Relaxed structures from a DFT study of N in place of O at the 180° domain wall on (010) in polar orthorhombic (Pca21) Hf0.5Zr0.5O2

They can include metastable forms and reference structures, such as a clean host or a free molecule. Learned potentials proposed many of the starting structures, and made any amorphous part.

The defect with the wall at one place (Hf28NO111Zr28, charge -1), relaxed in r2SCAN+rVV10:
168
Lattice="5.0325 5.3034 0 -5.0325 5.3034 0 0.0008 0.0001 35.5588" pbc="T T T"
O -1.204 1.385 0.212
O -3.736 6.571 0.215
O 1.296 6.571 0.215
O -1.204 6.689 0.212
Hf 0.079 2.831 1.168
Zr -2.44 5.126 1.174
Zr 2.593 5.126 1.173
Hf 0.078 8.134 1.168
O -3.092 3.31 2.135
O 1.94 3.31 2.135
O -0.566 4.595 2.164
O -0.566 9.898 2.164
O -0.554 1.941 2.891
O -3.082 5.966 2.916
O 1.951 5.966 2.916
O -0.554 7.245 2.891
Hf 0.11 0.171 3.892
Hf 0.11 5.474 3.892
Zr -2.406 7.786 3.886
Zr 2.627 7.786 3.886
O -1.137 3.873 4.875
O -3.668 4.08 4.874
O 1.365 4.08 4.874
O -1.137 9.177 4.875
O -1.145 1.22 5.256
O 1.356 1.43 5.257
O -1.145 6.524 5.255
O 1.356 6.733 5.257
Hf 0.108 2.82 6.263
Zr -2.408 5.138 6.27
Zr 2.625 5.138 6.27
Hf 0.108 8.124 6.262
O -3.11 3.331 7.24
O 1.923 3.331 7.24
O -0.583 4.577 7.267
O -0.582 9.881 7.267
O -0.588 1.921 7.944
O -0.59 7.224 7.943
O -3.116 5.988 7.97
O 1.916 5.989 7.969
Hf 0.107 0.166 8.983
Hf 0.107 5.472 8.981
Zr -2.407 7.794 8.978
Zr 2.625 7.795 8.978
O -1.13 3.867 9.963
O -3.661 4.094 9.961
O 1.372 4.094 9.96
O -1.129 9.167 9.961
O -1.15 1.216 10.328
O 1.352 1.438 10.332
O -1.149 6.519 10.331
O 1.351 6.743 10.328
Hf 0.111 2.824 11.357
Zr -2.405 5.141 11.368
Zr 2.624 5.141 11.366
Hf 0.108 8.121 11.363
O -3.112 3.336 12.325
O 1.922 3.333 12.326
O -0.587 9.883 12.349
O -0.586 4.58 12.356
O -0.596 1.92 13.017
O 1.896 6.002 13.041
O -0.604 7.224 13.03
O -3.125 5.995 13.055
Hf 0.104 0.162 14.069
Hf 0.103 5.468 14.085
Zr -2.424 7.8 14.082
Zr 2.621 7.794 14.071
O -3.672 4.082 15.04
O 1.386 4.112 15.035
O -1.131 9.163 15.046
O -1.144 3.87 15.054
O 1.342 1.423 15.433
O -1.16 6.525 15.424
O 3.869 6.504 15.378
O 1.346 6.742 15.422
Zr -2.42 5.129 16.449
Hf 0.09 2.806 16.489
Zr 2.636 5.151 16.46
Hf 0.09 8.117 16.45
O -3.145 3.337 17.409
O 1.94 3.324 17.397
O -0.597 4.606 17.434
O -0.596 9.851 17.439
N -0.616 1.904 18.144
O -0.618 7.232 18.145
O -3.084 5.953 18.192
O 1.842 5.96 18.152
Hf 0.072 0.207 19.137
Zr -2.458 7.784 19.144
Zr 2.656 7.75 19.095
Hf 0.058 5.478 19.162
O 1.315 4.056 20.14
O -1.19 9.188 20.145
O -1.183 3.903 20.165
O -3.71 4.071 20.181
O -1.173 6.55 20.545
O 1.335 6.691 20.545
O 1.341 1.413 20.558
O 3.868 6.53 20.608
Hf 0.072 2.819 21.505
Zr -2.442 5.124 21.504
Zr 2.591 5.123 21.511
Hf 0.097 8.131 21.484
O -3.098 3.306 22.509
O 1.924 3.306 22.497
O -0.569 4.589 22.525
O -0.577 9.882 22.532
O -0.561 1.95 23.274
O -3.095 5.951 23.293
O 1.944 5.951 23.295
O -0.566 7.247 23.254
Hf 0.075 0.175 24.225
Hf 0.076 5.484 24.223
Zr -2.439 7.771 24.214
Zr 2.592 7.772 24.225
O 1.303 3.921 25.206
O -1.199 4.032 25.211
O 1.302 9.225 25.21
O -1.199 9.332 25.213
O -1.169 1.259 25.647
O -1.169 6.566 25.641
O -3.7 6.69 25.64
O 1.331 6.69 25.641
Hf 0.047 2.827 26.569
Zr -2.469 5.126 26.573
Zr 2.563 5.122 26.574
Hf 0.045 8.131 26.571
O -1.815 3.309 27.561
O -4.341 4.59 27.59
O 0.692 4.589 27.589
O -1.815 8.612 27.562
O 0.672 1.944 28.321
O -1.832 5.958 28.346
O 3.198 5.957 28.348
O 0.671 7.248 28.322
Hf 0.015 0.171 29.294
Hf 0.016 5.474 29.294
Zr -2.501 7.779 29.288
Zr 2.532 7.779 29.286
O 1.274 3.879 30.295
O -1.228 4.068 30.293
O 3.804 4.067 30.294
O 1.274 9.182 30.295
O -1.238 1.418 30.691
O -3.769 6.528 30.689
O 1.263 6.528 30.689
O -1.238 6.721 30.691
Hf 0.018 2.821 31.659
Zr -2.499 5.13 31.664
Zr 2.534 5.13 31.665
Hf 0.018 8.125 31.659
O -1.827 3.312 32.637
O -1.827 8.615 32.637
O -4.356 4.592 32.662
O 0.677 4.592 32.662
O 0.686 1.944 33.394
O -1.821 5.958 33.422
O 3.211 5.958 33.423
O 0.686 7.248 33.394
Hf 0.044 0.179 34.383
Hf 0.044 5.482 34.383
Zr -2.47 7.776 34.378
Zr 2.562 7.776 34.378
O -1.174 3.92 35.341
O -3.706 4.037 35.344
O 1.327 4.037 35.344
O -1.174 9.223 35.341
